Relaxed point defects in Sc2Ta2Hf4C7 (P-3m1)

Each is one defect in a periodic cell, named by the atoms that it adds and removes. Nearby atoms may have rearranged, and its site needn't be the most stable one. Unless it was free, the lattice is the bulk crystal's, which may come from another functional.

O in place of one C atom (C48Hf28OSc14Ta14), relaxed in r2SCAN:
105
Lattice="-8.109 -2.8091 0 1.6218 8.4272 0 4.8654 14.0453 -21.4005" pbc="T T T"
Hf -0.012 13.111 -20.049
Hf 3.205 13.085 -20.011
Hf -1.612 15.932 -20.049
Hf 1.63 15.907 -20.049
Hf 4.865 15.967 -20.012
Hf 0.044 18.707 -20.013
Hf 3.246 18.728 -20.045
C -1.628 12.169 -18.724
C 1.636 12.178 -18.717
C 0.001 14.983 -18.707
C 3.253 14.979 -18.724
C -1.621 17.801 -18.724
C 1.613 17.801 -18.718
C 4.864 17.78 -18.717
Hf -3.243 11.238 -17.365
Hf 0.005 11.239 -17.352
Hf 3.244 11.234 -17.352
Hf 1.617 14.049 -17.356
Hf -1.617 14.051 -17.356
Hf 0.002 16.851 -17.356
Hf 3.241 16.859 -17.351
C -1.623 10.301 -16.001
C 1.622 10.302 -16.009
C -3.242 13.11 -16.002
C -0.002 13.108 -16.007
C 3.244 13.112 -16.002
C -1.623 15.923 -16.007
C 1.625 15.919 -16.008
Ta -3.241 9.365 -14.761
Ta -0.001 9.367 -14.756
Ta -1.625 12.179 -14.761
Ta 1.623 12.173 -14.756
Ta -0.001 14.984 -14.753
Ta 3.238 14.979 -14.761
Ta 4.862 17.792 -14.756
C -1.624 8.429 -13.478
C 1.62 8.43 -13.477
C -3.245 11.238 -13.477
C -0.001 11.238 -13.477
C 3.242 11.237 -13.477
C -1.623 14.045 -13.478
C 1.621 14.048 -13.479
Sc -3.247 7.492 -12.228
Sc -0.003 7.493 -12.228
Sc -1.625 10.302 -12.228
Sc 1.619 10.302 -12.225
Sc -3.247 13.11 -12.228
Sc -0.002 13.111 -12.229
Sc 3.242 13.11 -12.228
Sc -4.859 6.556 -9.171
Sc -1.616 6.555 -9.17
Sc 1.629 6.556 -9.171
Sc -3.237 9.364 -9.174
Sc 0.007 9.364 -9.17
Sc -1.614 12.173 -9.171
Sc 1.629 12.174 -9.171
C -3.238 5.617 -7.92
C 0.006 5.62 -7.921
C -4.86 8.429 -7.922
C -1.617 8.428 -7.922
C 1.628 8.428 -7.922
C -3.237 11.236 -7.922
C 0.007 11.237 -7.92
Ta -6.48 1.874 -6.643
Ta -4.856 4.686 -6.638
Ta -1.617 4.682 -6.646
Ta -3.239 7.493 -6.643
Ta 0.008 7.487 -6.637
Ta -1.617 10.299 -6.643
Ta 1.623 10.302 -6.637
C -3.242 3.747 -5.391
C 0.006 3.743 -5.391
C -4.861 6.554 -5.397
C -1.615 6.558 -5.391
C 1.625 6.557 -5.397
C -3.239 9.364 -5.39
C 0.006 9.365 -5.398
Hf -4.858 2.807 -4.048
Hf -1.619 2.816 -4.043
Hf -3.234 5.618 -4.043
Hf 0 5.615 -4.043
Hf -4.86 8.432 -4.047
Hf -1.622 8.427 -4.047
Hf 1.626 8.428 -4.033
C -6.481 1.887 -2.681
C -3.23 1.865 -2.681
C 0.004 1.865 -2.675
C -4.87 4.687 -2.675
C -1.618 4.683 -2.692
C -3.252 7.488 -2.682
C 0.012 7.497 -2.675
Hf -4.862 0.937 -1.354
Hf -1.661 0.959 -1.387
Hf -6.482 3.699 -1.387
Hf -4.822 6.581 -1.386
Hf -0.005 3.735 -1.35
Hf -3.247 3.759 -1.349
Hf -1.604 6.555 -1.349
O -8.105 -2.807 0.002
C -6.489 -0.02 0
C -3.22 0.008 0
C -4.879 2.826 0
C -1.603 2.796 0.002
C -3.262 5.613 0.002
C 0.008 5.641 0.002
